Relaxed crystal structures

FeCr3O8 (Cmmm), relaxed in r2SCAN:
{"group": "Cmmm", "cell": {"a": 6.207, "b": 6.228, "c": 5.756}, "sites": [["Fe", "2a", 0, 0, 0], ["Cr", "2d", 0, 0, 0.5], ["Cr", "4l", 0, 0.5, 0.2481], ["O", "4g", 0.3005, 0, 0], ["O", "4h", 0.303, 0, 0.5], ["O", "8n", 0, 0.1949, 0.2421]]}

CrRu3O8 (Cmmm), relaxed in r2SCAN:
{"group": "Cmmm", "cell": {"a": 6.471, "b": 6.414, "c": 5.959}, "sites": [["Cr", "2a", 0, 0, 0], ["Ru", "2d", 0, 0, 0.5], ["Ru", "4l", 0, 0.5, 0.2408], ["O", "4g", 0.2917, 0, 0], ["O", "4h", 0.3043, 0, 0.5], ["O", "8n", 0, 0.1971, 0.2459]]}

Fe3CrO8 (Cmmm), relaxed in r2SCAN:
{"group": "Cmmm", "cell": {"a": 6.354, "b": 6.483, "c": 5.593}, "sites": [["Cr", "2a", 0, 0, 0], ["Fe", "2d", 0, 0, 0.5], ["Fe", "4l", 0, 0.5, 0.2514], ["O", "4g", 0.3058, 0, 0], ["O", "4h", 0.3141, 0, 0.5], ["O", "8n", 0, 0.1883, 0.2544]]}

MnTc3O8 (C2/m), relaxed in r2SCAN:
{"group": "C2/m", "cell": {"a": 9.127, "b": 6.055, "c": 4.593, "beta": 90.42}, "sites": [["Mn", "2a", 0, 0, 0], ["Tc", "2b", 0, 0.5, 0], ["Tc", "4f", 0.25, 0.25, 0.5], ["O", "4i", 0.1514, 0, 0.7064], ["O", "4i", 0.3521, 0, 0.3113], ["O", "8j", 0.0964, 0.2395, 0.1907]]}

MnTc3O8 (Cm), no spin, relaxed in r2SCAN:
{"group": "Cm", "cell": {"a": 9.329, "b": 5.55, "c": 4.686, "beta": 90.41}, "sites": [["Mn", "2a", 0.238, 0, 0.524], ["Tc", "2a", 0.7551, 0, 0.5166], ["Tc", "4b", -0.0042, 0.2746, 0.0222], ["O", "4b", 0.1411, 0.2533, 0.3186], ["O", "4b", 0.851, 0.26, 0.7241], ["O", "2a", 0.3783, 0, 0.2436], ["O", "2a", 0.6129, 0, 0.8071], ["O", "2a", 0.0934, 0, 0.8217], ["O", "2a", 0.898, 0, 0.2139]]}

MnTc3O8 (C222), relaxed in r2SCAN:
{"group": "C222", "cell": {"a": 5.517, "b": 9.408, "c": 5.513}, "sites": [["Mn", "2a", 0, 0, 0], ["Tc", "2c", 0.5, 0, 0.5], ["Tc", "4k", 0.25, 0.25, 0.2439], ["O", "4g", 0, 0.2067, 0], ["O", "4h", 0, 0.2874, 0.5], ["O", "8l", 0.2513, 0.0378, 0.2503]]}

MnTc3O8 (P2), relaxed in r2SCAN:
{"group": "P2", "cell": {"a": 4.474, "b": 5.555, "c": 5.03, "beta": 89.6}, "sites": [["Mn", "1a", 0, 0.163, 0], ["Tc", "1b", 0, 0.8814, 0.5], ["Tc", "1c", 0.5, 0.6598, 0], ["Tc", "1d", 0.5, 0.373, 0.5], ["O", "2e", 0.2558, 0.394, 0.1666], ["O", "2e", 0.23, 0.1401, 0.682], ["O", "2e", 0.7333, 0.6427, 0.3314], ["O", "2e", 0.7704, 0.9082, 0.8382]]}

Co3MnO8 (P-3m1), relaxed in r2SCAN:
{"group": "P-3m1", "cell": {"a": 5.455, "c": 4.084}, "sites": [["Mn", "1b", 0, 0, 0.5], ["Co", "3e", 0.5, 0, 0], ["O", "2d", "1/3", "2/3", 0.772], ["O", "6i", 0.1698, 0.8302, 0.2444]]}

Co3MnO8 (Cmmm), relaxed in r2SCAN:
{"group": "Cmmm", "cell": {"a": 6.06, "b": 6.033, "c": 5.7}, "sites": [["Mn", "2a", 0, 0, 0], ["Co", "2d", 0, 0, 0.5], ["Co", "4l", 0, 0.5, 0.2515], ["O", "4g", 0.3075, 0, 0], ["O", "4h", 0.3045, 0, 0.5], ["O", "8n", 0, 0.1972, 0.2506]]}
